Relaxed surfaces of Ge2Zr2TeSb (P4/nmm)

Miller indices refer to the conventional cell with roughly a = 3.9 Å, c = 17.2 Å. A slab's termination, or an adsorbate's site, needn't be the most stable one. Unless it was free, the lattice is the bulk crystal's, which may come from another functional.

A (001) slab (4 Ge, 2 Sb, 2 Te and 4 Zr atoms), relaxed in r2SCAN+rVV10:
12
Lattice="3.7878 0 0 0 3.7878 0 0 0 30.4818" pbc="T T F"
Te 2.841 2.841 7.449
Zr 0.947 0.947 8.74
Ge 2.841 0.947 10.908
Ge 0.947 2.841 10.908
Zr 2.841 2.841 13.056
Sb 0.947 0.947 14.291
Sb 2.841 2.841 16.191
Zr 0.947 0.947 17.426
Ge 2.841 0.947 19.574
Ge 0.947 2.841 19.574
Zr 2.841 2.841 21.742
Te 0.947 0.947 23.033
